Relaxed point defects in Ca2GeO4 (Pnma)

Each is one defect in a periodic cell, named by the atoms that it adds and removes. Nearby atoms may have rearranged, and its site needn't be the most stable one. Unless it was free, the lattice is the bulk crystal's, which may come from another functional.

One O vacancy (Ca32Ge16O63, charge +2), loosely relaxed in r2SCAN:
111
Lattice="0 -6.7777 -10.4765 0 6.7777 -10.4765 11.3875 -6.7777 0" pbc="T T T"
O 1.885 -0.35 -19.457
Ge 1.06 -1.736 -18.693
Ca 5.734 -3.388 -18.321
Ge 10.3 -5.095 -17.972
O 0.563 1.673 -17.251
O 9.53 -6.508 -17.208
O 9.544 -3.681 -17.193
O 6.773 -1.711 -17.1
O 3.812 -3.682 -16.879
O 1.058 -1.743 -16.93
O 6.215 -5.089 -16.814
O 3.888 0.251 -16.814
Ge 4.578 -5.09 -16.073
Ca 11.38 -6.804 -15.708
Ca 8.202 -5.072 -15.671
Ca 0.03 -3.399 -15.663
Ca 3.211 -1.716 -15.742
Ge 6.807 -1.703 -15.339
O 7.554 -7.042 -14.58
O 5.175 -1.683 -14.587
O 10.338 -5.09 -14.535
O 7.559 -3.113 -14.547
O 4.581 -5.078 -14.314
O 10.874 -8.523 -14.205
O 1.893 -3.123 -14.237
O 1.875 -0.303 -14.217
Ge 1.121 -1.721 -13.446
Ca 2.54 1.717 -13.165
Ca 8.851 -8.44 -13.092
Ca 5.657 -6.769 -13.1
Ca 2.474 -5.093 -13.103
Ca 5.663 -3.39 -13.09
Ca 5.744 0.021 -13.112
Ca 8.854 -1.712 -13.013
Ge 10.288 -5.061 -12.781
O 9.562 -6.502 -12.006
O 9.478 -3.696 -11.973
O 0.54 1.755 -12.031
O 9.457 -10.418 -11.941
O 6.757 -8.443 -11.885
O 0.504 -4.952 -11.904
O 6.73 -1.702 -11.862
O 1.085 -1.731 -11.676
O 3.858 0.334 -11.656
O 1.064 5.082 -11.671
O 3.775 -6.492 -11.606
O 6.168 -5.079 -11.577
O 6.269 1.721 -11.619
O 3.847 3.13 -11.631
O 3.752 -3.668 -11.539
Ge 4.645 1.735 -10.869
Ge 4.547 -5.093 -10.81
Ca 3.272 -1.57 -10.627
Ca 0.048 0.037 -10.629
Ca 11.167 -10.027 -10.476
Ca 3.191 -8.483 -10.51
Ca 0.034 -6.74 -10.472
Ca 8.169 -5.106 -10.499
Ca 11.326 -3.37 -10.495
Ca 8.189 1.658 -10.411
Ge 6.8 -8.473 -10.128
Ge 6.793 -1.722 -10.105
O 7.6 -9.878 -9.351
O 5.179 -8.477 -9.35
O 5.151 -1.7 -9.359
O 10.364 -11.797 -9.255
O 7.586 -7.073 -9.342
O 10.259 -5.149 -9.349
O 7.561 -3.136 -9.323
O 7.58 -0.32 -9.326
O 2.045 -0.325 -9.068
O 4.695 1.706 -9.108
O 4.562 -5.099 -9.045
O 10.833 -1.669 -8.989
O 1.797 3.615 -8.99
O 10.939 -8.273 -8.883
Ca 2.657 1.763 -7.99
Ca 5.766 -6.777 -7.852
Ca 5.672 -3.39 -7.863
Ge 0.841 -0.794 -7.882
Ca 5.716 -0.007 -7.851
Ca 8.839 -8.528 -7.806
Ca 2.574 -5.339 -7.771
Ca 8.886 -1.722 -7.812
Ge 10.196 -5.258 -7.609
O 0.526 0.953 -7.158
O 9.768 -3.777 -6.753
O 9.381 -6.539 -6.693
O 6.774 -1.709 -6.654
O 6.25 -5.055 -6.358
O 3.785 -3.714 -6.399
O 1.066 -1.662 -6.394
O 3.799 0.295 -6.407
Ge 4.629 -5.071 -5.589
Ca 0.046 -3.416 -5.254
Ca 3.183 -1.685 -5.276
Ca 8.193 -5.07 -5.17
Ca 11.211 -6.846 -5.054
Ge 6.792 -1.671 -4.896
O 7.605 -7.07 -4.1
O 7.587 -3.076 -4.128
O 5.16 -1.683 -4.147
O 10.331 -5.048 -3.986
O 4.667 -5.062 -3.838
O 1.911 -3.084 -3.768
O 10.838 -8.574 -3.68
O 1.776 -0.265 -3.735
Ge 1.1 -1.724 -2.95
Ca 5.72 -3.359 -2.635
Ge 10.279 -5.04 -2.219
O 9.539 -6.474 -1.47

One Ca vacancy (Ca31Ge16O64, charge -2), loosely relaxed in r2SCAN:
111
Lattice="0 -6.7777 -10.4765 0 6.7777 -10.4765 11.3875 -6.7777 0" pbc="T T T"
O 2.128 -0.358 -19.289
Ge 1.111 -1.661 -18.687
Ca 5.684 -3.401 -18.365
Ge 10.252 -5.059 -17.961
O 0.514 1.703 -17.222
O 9.488 -6.466 -17.149
O 9.499 -3.655 -17.113
O 6.727 -1.716 -17.133
O 3.824 -3.674 -16.867
O 1.075 -1.701 -16.901
O 6.23 -5.086 -16.84
O 3.834 0.306 -16.814
Ge 4.595 -5.083 -16.089
Ca 3.162 -1.685 -15.774
Ca 0.006 -0.002 -15.724
Ca 8.205 -5.079 -15.648
Ge 6.768 -1.712 -15.373
O 7.567 -7.065 -14.565
O 7.533 -3.113 -14.572
O 5.144 -1.686 -14.599
O 10.332 -5.084 -14.477
O 4.641 -5.086 -14.33
O 10.861 -8.471 -14.209
O 1.904 -3.091 -14.249
O 1.867 -0.273 -14.218
Ge 1.108 -1.704 -13.452
Ca 5.702 -6.77 -13.096
Ca 2.487 -5.122 -13.132
Ca 5.67 -3.379 -13.103
Ca 8.889 -1.668 -13.058
Ca 5.742 0.019 -13.096
Ca 2.5 1.726 -13.126
Ca 8.902 -8.498 -13.028
Ge 10.295 -5.071 -12.717
O 0.534 -5.05 -12.119
O 9.541 -10.439 -11.956
O 9.482 -3.674 -11.961
O 0.529 1.721 -11.956
O 6.768 -8.454 -11.877
O 9.515 -6.487 -11.947
O 6.735 -1.703 -11.875
O 1.197 4.942 -11.757
O 1.07 -1.708 -11.692
O 3.859 -6.488 -11.634
O 6.239 -5.064 -11.6
O 3.821 -3.673 -11.618
O 3.835 0.281 -11.627
O 6.233 1.701 -11.58
O 3.835 3.104 -11.621
Ge 4.604 -5.078 -10.842
Ge 4.598 1.696 -10.842
Ca 3.117 -8.428 -10.501
Ca 0.053 -3.553 -10.481
Ca 11.335 -3.224 -10.477
Ca 3.175 -1.694 -10.53
Ca -0.001 -0.001 -10.479
Ca 8.268 1.653 -10.458
Ca 8.211 -5.082 -10.428
Ge 6.788 -8.472 -10.116
Ge 6.782 -1.698 -10.116
O 5.154 -8.476 -9.378
O 5.148 -1.712 -9.358
O 7.551 -9.881 -9.336
O 7.552 -7.058 -9.33
O 10.316 -5.069 -9.267
O 7.566 -3.102 -9.34
O 7.528 -0.288 -9.324
O 10.189 -11.719 -9.204
O 4.652 -5.073 -9.084
O 4.618 1.678 -9.081
O 10.857 -8.498 -9.001
O 1.906 -3.103 -8.996
O 1.872 -0.29 -9.011
O 1.848 3.664 -9.001
O 10.852 -1.731 -8.837
Ge 1.092 -1.706 -8.241
Ca 5.646 -6.794 -7.861
Ca 2.498 -5.109 -7.9
Ca 5.716 -3.398 -7.855
Ca 5.684 -0.005 -7.862
Ca 2.485 1.722 -7.93
Ca 8.887 -8.502 -7.832
Ca 8.899 -1.655 -7.825
Ge 10.279 -5.072 -7.508
O 9.521 -6.503 -6.739
O 9.481 -3.687 -6.709
O 0.524 1.696 -6.75
O 6.745 -1.69 -6.628
O 1.055 -1.692 -6.481
O 6.243 -5.09 -6.359
O 3.854 -3.664 -6.386
O 3.819 0.289 -6.393
Ge 4.619 -5.065 -5.585
Ca 3.181 -1.698 -5.309
Ca 11.383 -6.773 -5.234
Ca 8.224 -5.091 -5.182
Ca -0.001 -3.388 -5.241
Ca -0.001 3.391 -5.241
Ge 6.792 -1.693 -4.87
O 7.553 -7.083 -4.143
O 10.313 -5.075 -4.057
O 7.562 -3.102 -4.09
O 5.156 -1.69 -4.118
O 4.659 -5.061 -3.825
O 1.887 -3.123 -3.846
O 1.9 -0.31 -3.81
O 10.872 -8.478 -3.737
Ge 1.135 -1.717 -3.001
Ca 5.701 -3.376 -2.593
Ge 10.276 -5.115 -2.272
O 9.255 -6.416 -1.671

One Ca vacancy (Ca31Ge16O64, charge -1, atomic moments summing to 0.8 μB), relaxed in r2SCAN:
111
Lattice="0 -6.7777 -10.4765 0 6.7777 -10.4765 11.3875 -6.7777 0" pbc="T T T"
O 2.11 -0.348 -19.311
Ge 1.133 -1.668 -18.665
Ca 5.684 -3.395 -18.358
Ge 10.256 -5.062 -17.957
O 9.496 -6.474 -17.153
O 0.519 1.695 -17.224
O 9.502 -3.658 -17.119
O 6.732 -1.708 -17.127
O 3.819 -3.671 -16.863
O 1.079 -1.696 -16.896
O 6.227 -5.085 -16.841
O 3.823 0.3 -16.824
Ge 4.595 -5.081 -16.087
Ca 3.175 -1.688 -15.752
Ca 8.202 -5.078 -15.653
Ca 0.001 0.005 -15.709
Ge 6.775 -1.704 -15.369
O 7.57 -7.068 -14.568
O 7.538 -3.108 -14.571
O 5.151 -1.685 -14.595
O 10.329 -5.082 -14.479
O 4.642 -5.084 -14.328
O 10.855 -8.477 -14.208
O 1.881 -3.11 -14.228
O 1.867 -0.287 -14.212
Ge 1.096 -1.707 -13.442
Ca 5.711 -6.769 -13.096
Ca 2.52 -5.131 -13.149
Ca 5.676 -3.379 -13.098
Ca 8.881 -1.706 -13.073
Ca 5.733 0.016 -13.095
Ca 2.504 1.72 -13.132
Ca 8.889 -8.475 -13.039
Ge 10.295 -5.074 -12.719
O 0.516 -5.079 -12.111
O 9.547 -10.444 -11.965
O 9.487 -3.674 -11.962
O 0.532 1.721 -11.96
O 6.768 -8.46 -11.876
O 9.516 -6.487 -11.947
O 6.747 -1.699 -11.876
O 1.19 4.962 -11.754
O 1.055 -1.726 -11.684
O 3.855 -6.489 -11.637
O 6.237 -5.063 -11.594
O 3.814 -3.68 -11.623
O 3.836 0.281 -11.627
O 6.24 1.699 -11.58
O 3.836 3.101 -11.623
Ge 4.602 -5.079 -10.84
Ge 4.602 1.693 -10.843
Ca 3.139 -8.44 -10.541
Ca 11.342 -3.237 -10.512
Ca 3.175 -1.695 -10.532
Ca -0.001 0.001 -10.479
Ca 8.212 -5.082 -10.426
Ca 0.044 -3.539 -10.445
Ca 8.247 1.665 -10.416
Ge 6.784 -8.469 -10.115
Ge 6.785 -1.697 -10.117
O 5.146 -8.474 -9.378
O 5.149 -1.713 -9.364
O 7.551 -9.877 -9.334
O 7.551 -7.058 -9.33
O 10.331 -5.051 -9.273
O 7.572 -3.097 -9.336
O 7.531 -0.287 -9.322
O 10.196 -11.738 -9.205
O 4.64 -5.077 -9.082
O 4.618 1.684 -9.082
O 10.855 -8.497 -8.998
O 1.9 -3.102 -8.996
O 1.87 -0.289 -9.011
O 1.84 3.669 -8.993
O 10.871 -1.701 -8.845
Ge 1.091 -1.702 -8.239
Ca 5.654 -6.793 -7.862
Ca 2.506 -5.072 -7.885
Ca 5.711 -3.397 -7.859
Ca 5.675 -0.007 -7.862
Ca 2.496 1.7 -7.92
Ca 8.882 -8.496 -7.826
Ca 8.868 -1.646 -7.811
Ge 10.29 -5.07 -7.515
O 9.52 -6.49 -6.745
O 9.505 -3.667 -6.73
O 0.532 1.702 -6.75
O 6.745 -1.692 -6.631
O 1.057 -1.694 -6.479
O 6.236 -5.092 -6.363
O 3.848 -3.668 -6.387
O 3.815 0.292 -6.391
Ge 4.612 -5.072 -5.589
Ca 3.184 -1.698 -5.306
Ca 11.386 -6.781 -5.249
Ca 8.212 -5.089 -5.206
Ca -0.001 -3.388 -5.241
Ca -0.001 3.39 -5.241
Ge 6.792 -1.696 -4.872
O 7.564 -7.076 -4.133
O 10.308 -5.08 -4.062
O 7.567 -3.105 -4.095
O 5.159 -1.691 -4.118
O 4.655 -5.068 -3.831
O 1.885 -3.119 -3.84
O 1.891 -0.303 -3.806
O 10.868 -8.471 -3.735
Ge 1.131 -1.715 -3.002
Ca 5.702 -3.38 -2.6
Ge 10.254 -5.109 -2.292
O 9.275 -6.428 -1.647

One Ge vacancy (Ca32Ge15O64, charge -4), loosely relaxed in r2SCAN:
111
Lattice="0 -6.7777 -10.4765 0 6.7777 -10.4765 11.3875 -6.7777 0" pbc="T T T"
O 1.768 -0.24 -19.562
Ge 1.096 -1.628 -18.68
Ca 5.628 -3.342 -18.328
Ge 10.3 -5.084 -17.955
O 3.667 -0.174 -17.318
O 9.516 -6.489 -17.173
O 9.516 -3.679 -17.173
O 0.529 1.694 -17.184
O 6.811 -1.775 -17.095
O 0.95 -1.693 -16.929
O 6.214 -5.084 -16.832
O 3.795 -3.692 -16.842
Ge 4.586 -5.084 -16.063
Ca 3.204 -1.599 -15.831
Ca 11.385 -10.171 -15.697
Ca 11.384 -6.776 -15.694
Ca 8.191 -5.084 -15.678
Ca 11.384 -3.392 -15.693
Ge 6.801 -1.724 -15.343
O 5.171 -1.755 -14.601
O 7.581 -7.034 -14.542
O 10.309 -5.083 -14.462
O 7.581 -3.134 -14.541
O 4.646 -5.085 -14.301
O 10.836 -8.476 -14.191
O 1.831 -3.142 -14.205
O 1.84 -0.303 -14.237
O 4.634 1.694 -14.038
Ge 1.093 -1.71 -13.45
Ca 5.633 0.049 -13.159
Ca 2.614 1.694 -13.236
Ca 5.706 -6.791 -13.072
Ca 2.508 -5.084 -13.131
Ca 5.705 -3.378 -13.074
Ca 8.859 -8.471 -13.036
Ca 8.859 -1.696 -13.036
Ge 10.299 -5.083 -12.696
O 9.491 -10.457 -11.954
O 0.511 -5.083 -11.976
O 0.549 1.695 -11.963
O 6.785 -8.488 -11.883
O 9.528 -6.494 -11.919
O 9.527 -3.673 -11.919
O 6.784 -1.682 -11.884
O 3.827 -3.678 -11.652
O 1.049 -1.706 -11.69
O 1.048 5.095 -11.689
O 3.828 -6.487 -11.65
O 6.245 -5.083 -11.588
O 3.773 0.26 -11.525
O 6.213 1.695 -11.521
O 3.772 3.131 -11.527
Ge 4.598 -5.082 -10.84
Ge 4.564 1.696 -10.824
Ca 11.353 -10.172 -10.467
Ca 3.189 -8.422 -10.456
Ca 3.189 -1.745 -10.456
Ca 0.034 -0.006 -10.454
Ca 11.351 0.007 -10.467
Ca 0.033 3.395 -10.454
Ca 8.17 1.694 -10.416
Ca 8.179 -5.085 -10.311
Ge 6.821 -8.497 -10.12
Ge 6.821 -1.673 -10.121
O 5.192 -8.474 -9.406
O 7.674 -7.133 -9.382
O 7.674 -3.037 -9.381
O 5.192 -1.696 -9.406
O 7.564 -9.916 -9.309
O 7.562 -0.253 -9.311
O 10.287 -11.86 -9.238
O 10.373 -5.084 -9.23
O 4.628 -5.083 -9.115
O 1.768 -3.151 -9.084
O 10.84 -8.47 -8.978
O 10.839 -1.698 -8.978
O 1.875 -0.326 -8.952
O 4.606 1.694 -9.049
O 1.874 3.714 -8.95
Ge 1.097 -1.761 -8.204
Ca 5.626 -0.049 -7.852
Ca 2.514 1.694 -7.888
Ca 8.871 -8.45 -7.802
Ca 8.87 -1.717 -7.803
Ca 5.646 -6.727 -7.728
Ca 2.706 -5.084 -7.668
Ca 5.643 -3.438 -7.727
Ge 10.316 -5.084 -7.466
O 6.762 -5.082 -6.908
O 3.664 -3.218 -6.836
O 9.599 -6.52 -6.704
O 9.599 -3.647 -6.705
O 0.569 1.694 -6.711
O 6.81 -1.614 -6.618
O 0.95 -1.698 -6.452
O 3.795 0.302 -6.364
Ca 3.202 -1.789 -5.353
Ca 8.088 -5.083 -5.288
Ca 11.385 -6.776 -5.221
Ge 6.799 -1.667 -4.866
O 7.602 -7.107 -4.102
O 7.602 -3.06 -4.102
O 5.17 -1.634 -4.124
O 10.33 -5.084 -4.013
O 1.839 -3.087 -3.758
O 10.835 -8.471 -3.714
O 1.829 -0.248 -3.728
Ge 1.092 -1.68 -2.972
Ca 5.632 -3.437 -2.684
Ge 10.269 -5.083 -2.263
O 9.491 -6.487 -1.478

One interstitial Ca atom (Ca33Ge16O64, charge +2), relaxed in r2SCAN:
113
Lattice="0 -6.7777 -10.4765 0 6.7777 -10.4765 11.3875 -6.7777 0" pbc="T T T"
O 1.846 -0.288 -19.46
Ge 1.084 -1.7 -18.681
Ca 5.709 -3.374 -18.392
Ge 10.312 -5.081 -17.948
O 9.565 -6.502 -17.161
O 9.565 -3.66 -17.162
O 0.571 1.697 -17.217
O 6.756 -1.733 -17.122
O 6.343 -5.081 -16.897
O 1.039 -1.756 -16.917
O 3.812 0.288 -16.869
O 3.79 -3.746 -16.806
Ge 4.785 -5.082 -16.101
Ca 3.205 -1.647 -15.796
Ca 0.075 0.019 -15.708
Ca 8.294 -5.082 -15.64
Ge 6.806 -1.725 -15.364
O 7.543 -7.021 -14.568
O 7.545 -3.142 -14.566
O 5.165 -1.711 -14.624
O 10.395 -5.081 -14.49
O 4.521 -5.081 -14.349
O 1.754 -3.263 -14.267
O 10.846 -8.416 -14.168
O 1.945 -0.398 -14.232
Ge 1.102 -1.767 -13.464
Ca 2.532 1.695 -13.151
Ca 5.686 -6.772 -13.098
Ca 5.688 -3.39 -13.097
Ca 5.698 -0.008 -13.12
Ca 8.853 -8.434 -13.018
Ca 8.853 -1.727 -13.018
Ca 2.484 -5.083 -12.723
Ge 10.321 -5.081 -12.733
O 9.475 -10.44 -11.96
O 0.574 1.697 -11.993
O 6.733 -8.457 -11.89
O 9.545 -6.481 -11.944
O 0.455 -5.081 -11.911
O 9.545 -3.68 -11.945
O 6.733 -1.704 -11.89
O 1.1 -1.785 -11.711
O 1.101 5.178 -11.712
O 6.293 -5.081 -11.611
O 3.822 0.287 -11.627
O 6.239 1.696 -11.633
O 3.821 3.105 -11.628
O 3.885 -6.481 -11.545
O 3.885 -3.683 -11.546
Ge 4.617 1.697 -10.876
Ge 4.712 -5.082 -10.782
Ca 3.19 -8.465 -10.505
Ca 3.189 -1.699 -10.505
Ca 0.033 -0.022 -10.518
Ca 0.034 3.415 -10.519
Ca 11.314 -10.153 -10.435
Ca 8.254 -5.081 -10.417
Ca 11.313 -0.011 -10.437
Ca 8.182 1.696 -10.432
Ge 6.784 -8.455 -10.133
Ge 6.783 -1.708 -10.133
O 7.554 -9.872 -9.356
O 5.161 -8.459 -9.356
O 5.16 -1.705 -9.356
O 7.553 -0.291 -9.357
O 7.571 -7.06 -9.35
O 10.448 -5.08 -9.258
O 7.572 -3.102 -9.35
O 10.292 -11.859 -9.229
O 4.652 1.696 -9.108
O 10.846 -8.434 -8.965
O 4.698 -5.082 -9.036
O 1.846 -3.098 -8.981
O 10.846 -1.73 -8.965
O 1.88 -0.295 -9.008
O 1.881 3.688 -9.008
Ge 1.084 -1.685 -8.204
Ca 2.534 1.696 -8.141
Ca 2.527 -5.082 -7.933
Ca 5.709 -0.011 -7.915
Ca 8.861 -8.504 -7.848
Ca 5.731 -6.78 -7.84
Ca 5.731 -3.384 -7.84
Ca 8.861 -1.657 -7.848
Ge 10.297 -5.08 -7.517
O 9.454 -6.468 -6.783
O 9.453 -3.692 -6.783
O 6.755 -1.653 -6.647
O 0.524 1.698 -6.636
O 3.812 -3.675 -6.394
O 1.038 -1.629 -6.441
O 6.214 -5.081 -6.342
O 3.791 0.36 -6.328
Ge 4.578 -5.082 -5.608
Ca 3.204 -1.74 -5.32
Ca 11.035 -6.917 -5.233
Ca 8.14 -5.08 -5.203
Ca 0.073 -3.404 -5.231
Ca 11.034 -3.243 -5.234
Ca 2.154 1.696 -5.109
Ge 6.804 -1.661 -4.889
O 7.609 -7.1 -4.127
O 7.608 -3.062 -4.126
O 5.163 -1.676 -4.147
O 10.294 -5.079 -4.016
O 4.626 -5.082 -3.85
O 1.945 -2.99 -3.756
O 1.753 -0.123 -3.792
O 10.847 -8.525 -3.692
Ge 1.103 -1.62 -2.989
Ca 5.698 -3.377 -2.642
Ge 10.236 -5.08 -2.249
O 9.476 -6.498 -1.484

One interstitial Ge atom (Ca32Ge17O64, charge +4), loosely relaxed in r2SCAN:
113
Lattice="0 -6.7777 -10.4765 0 6.7777 -10.4765 11.3875 -6.7777 0" pbc="T T T"
O 1.86 -0.361 -19.559
Ge 1.068 -1.712 -18.692
Ca 5.645 -3.331 -18.366
Ge 10.384 -5.105 -17.916
O 0.636 1.412 -17.325
O 6.888 -1.666 -17.164
O 9.452 -6.376 -17.131
O 3.786 -3.585 -16.879
O 9.946 -3.489 -16.945
O 1.062 -1.701 -16.932
O 3.833 0.267 -16.902
O 6.18 -4.999 -16.849
Ge 4.548 -4.973 -16.085
Ca 3.186 -1.673 -15.753
Ca 11.378 -6.862 -15.689
Ca 7.957 -5.473 -15.72
Ge 6.918 -1.603 -15.434
Ge 9.782 -3.237 -15.182
O 8.038 -3.043 -14.837
O 5.348 -1.844 -14.669
O 7.536 -7.191 -14.505
O 10.193 -4.869 -14.54
O 4.631 -5.096 -14.329
O 10.838 -8.494 -14.195
O 1.898 -3.092 -14.219
O 1.826 -0.275 -14.242
Ge 1.089 -1.706 -13.441
Ca 5.673 -6.829 -13.059
Ca 2.461 -5.093 -13.122
Ca 5.659 -0.024 -13.096
Ca 2.513 1.624 -13.057
Ca 8.855 -8.526 -13.012
Ca 5.564 -3.398 -13.024
Ca 8.794 -1.484 -12.776
Ge 10.215 -5.019 -12.684
O 9.45 -6.448 -12.026
O 9.427 -3.584 -12.029
O 0.467 1.766 -12.033
O 9.528 -10.414 -11.898
O 6.727 -8.516 -11.877
O 0.542 -5.037 -11.923
O 6.697 -1.716 -11.856
O 0.82 5.066 -11.771
O 1.055 -1.668 -11.685
O 3.782 -6.52 -11.626
O 6.205 -5.093 -11.636
O 3.781 -3.711 -11.602
O 3.83 0.247 -11.618
O 6.215 1.647 -11.593
O 3.793 3.058 -11.611
Ge 4.587 -5.126 -10.857
Ge 4.59 1.663 -10.825
Ca 3.162 -8.527 -10.535
Ca 3.175 -1.7 -10.529
Ca 0 0.041 -10.502
Ca 11.364 -13.509 -10.444
Ca 8.126 -5.056 -10.414
Ca 11.302 -3.359 -10.424
Ca 0.006 -3.337 -10.439
Ca 8.165 1.744 -10.404
Ge 6.762 -8.468 -10.127
Ge 6.74 -1.684 -10.083
O 5.134 -8.422 -9.368
O 7.56 -7.047 -9.383
O 7.551 -9.848 -9.304
O 10.252 -5.074 -9.282
O 7.517 -3.091 -9.306
O 5.114 -1.676 -9.334
O 7.543 -0.281 -9.331
O 10.263 -11.724 -9.155
O 4.694 -5.089 -9.102
O 1.915 -0.231 -9.09
O 4.62 1.724 -9.073
O 10.898 -8.389 -8.956
O 1.793 3.658 -9.035
O 10.808 -1.639 -8.935
O 1.849 -3.119 -8.848
Ge 1.153 -1.586 -8.244
Ca 2.618 -5.272 -8.136
Ca 8.898 -8.349 -7.953
Ca 5.755 -6.743 -7.865
Ca 5.639 0.04 -7.875
Ca 2.482 1.739 -7.934
Ca 5.635 -3.353 -7.837
Ca 8.83 -1.707 -7.808
Ge 10.243 -5.054 -7.52
O 0.492 1.684 -6.78
O 9.46 -6.466 -6.733
O 9.495 -3.654 -6.705
O 6.715 -1.65 -6.596
O 1.216 -1.523 -6.478
O 3.794 0.396 -6.396
O 6.182 -5.025 -6.321
O 3.656 -3.713 -6.304
Ca 1.445 -3.62 -5.847
Ge 4.554 -5.108 -5.586
Ca 11.325 -6.767 -5.317
Ca 8.209 -5.054 -5.188
Ca 3.267 -1.385 -5.201
Ca 0.017 3.362 -5.236
Ge 6.754 -1.806 -4.843
O 7.538 -3.181 -4.053
O 5.133 -1.744 -4.085
O 7.653 -7.075 -4.036
O 10.34 -5.105 -3.984
O 10.684 -8.702 -3.931
O 4.57 -5.155 -3.833
O 1.667 -0.341 -3.761
O 1.879 -3.154 -3.728
Ge 1.032 -1.802 -3.01
Ca 5.655 -3.443 -2.592
Ge 10.311 -5.014 -2.227
O 9.534 -6.405 -1.406

One interstitial Ge atom (Ca32Ge17O64, charge +2), loosely relaxed in r2SCAN:
113
Lattice="0 -6.7777 -10.4765 0 6.7777 -10.4765 11.3875 -6.7777 0" pbc="T T T"
O 1.865 -0.282 -19.49
Ge 1.073 -1.668 -18.697
Ca 5.705 -3.381 -18.385
Ge 10.267 -5.091 -17.992
O 0.52 1.644 -17.251
O 9.472 -6.484 -17.205
O 9.527 -3.669 -17.191
O 6.769 -1.741 -17.129
O 3.816 -3.619 -16.916
O 1.041 -1.74 -16.938
O 3.815 0.266 -16.877
O 6.173 -5.14 -16.836
Ge 4.618 -4.935 -16.04
Ca 11.348 -6.806 -15.734
Ca 8.212 -5.078 -15.661
Ca 3.168 -1.643 -15.738
Ca 0.032 3.29 -15.74
Ca 11.375 -10.16 -15.626
Ge 6.82 -1.705 -15.371
O 7.535 -7.03 -14.571
O 7.548 -3.124 -14.564
O 5.187 -1.669 -14.618
O 10.31 -5.107 -14.495
O 4.593 -5.009 -14.293
O 1.826 -0.214 -14.253
O 10.842 -8.467 -14.183
O 1.908 -3 -14.165
Ge 1.086 -1.609 -13.423
Ca 5.673 -6.747 -13.101
Ca 5.71 -3.351 -13.066
Ca 5.718 0.016 -13.116
Ca 2.515 1.689 -13.127
Ca 8.85 -8.447 -13.042
Ca 8.83 -1.741 -12.98
Ca 2.513 -4.865 -12.914
Ge 10.283 -5.089 -12.735
O 9.475 -10.452 -11.976
O 0.498 -5.042 -11.975
O 0.533 1.738 -11.989
O 6.715 -8.451 -11.906
O 9.533 -6.497 -11.933
O 9.49 -3.7 -11.934
O 6.746 -1.674 -11.861
O 1.068 -1.658 -11.665
O 1.086 5.148 -11.748
O 3.811 -6.435 -11.616
O 6.255 -5.075 -11.593
O 3.832 0.288 -11.628
O 6.232 1.715 -11.624
O 3.812 3.109 -11.607
O 3.878 -3.629 -11.538
Ge 4.612 1.699 -10.863
Ge 4.647 -5.075 -10.805
Ca 11.377 -13.521 -10.474
Ca 11.334 -10.12 -10.465
Ca 3.181 -8.435 -10.533
Ca 11.356 -3.336 -10.508
Ca 3.183 -1.667 -10.48
Ca 0.018 0.028 -10.479
Ca 8.195 1.69 -10.457
Ca 8.218 -5.1 -10.416
Ge 6.766 -8.467 -10.152
Ge 6.793 -1.707 -10.105
O 7.54 -9.886 -9.379
O 5.144 -8.473 -9.374
O 7.555 -7.077 -9.362
O 10.295 -11.837 -9.272
O 7.576 -3.108 -9.323
O 5.166 -1.687 -9.335
O 7.569 -0.29 -9.333
O 10.422 -5.052 -9.228
O 4.657 -5.1 -9.054
O 4.641 1.674 -9.092
O 10.837 -8.416 -8.962
O 1.838 -3.078 -8.964
O 10.835 -1.66 -8.985
O 1.882 -0.273 -8.96
O 1.827 3.705 -9.036
Ge 1.067 -1.669 -8.185
Ca 2.515 1.771 -8.133
Ca 8.835 -8.52 -7.891
Ca 5.713 -6.797 -7.852
Ca 2.504 -5.094 -7.93
Ca 5.698 -3.402 -7.859
Ca 5.768 0.005 -7.913
Ca 8.886 -1.701 -7.808
Ge 10.301 -5.117 -7.489
O 9.359 -6.458 -6.809
O 9.64 -3.681 -6.688
O 6.73 -1.677 -6.644
O 0.576 1.434 -6.641
O 6.218 -5.09 -6.354
O 3.806 -3.716 -6.408
O 0.985 -1.662 -6.417
O 3.494 0.454 -6.162
Ge 4.585 -5.116 -5.61
Ca 3.17 -1.866 -5.317
Ca 10.79 -7.045 -5.203
Ca 8.143 -5.012 -5.195
Ge 1.985 1.155 -5.175
Ge 6.766 -1.653 -4.884
O 5.115 -1.648 -4.163
O 7.667 -7.093 -4.146
O 7.537 -3.064 -4.111
O 10.29 -5.128 -4.027
O 4.627 -5.077 -3.852
O 1.733 -0.298 -3.922
O 1.909 -3.098 -3.784
O 10.8 -8.645 -3.677
Ge 1.055 -1.753 -3.008
Ca 5.665 -3.361 -2.638
Ge 10.258 -5.08 -2.261
O 9.519 -6.509 -1.49
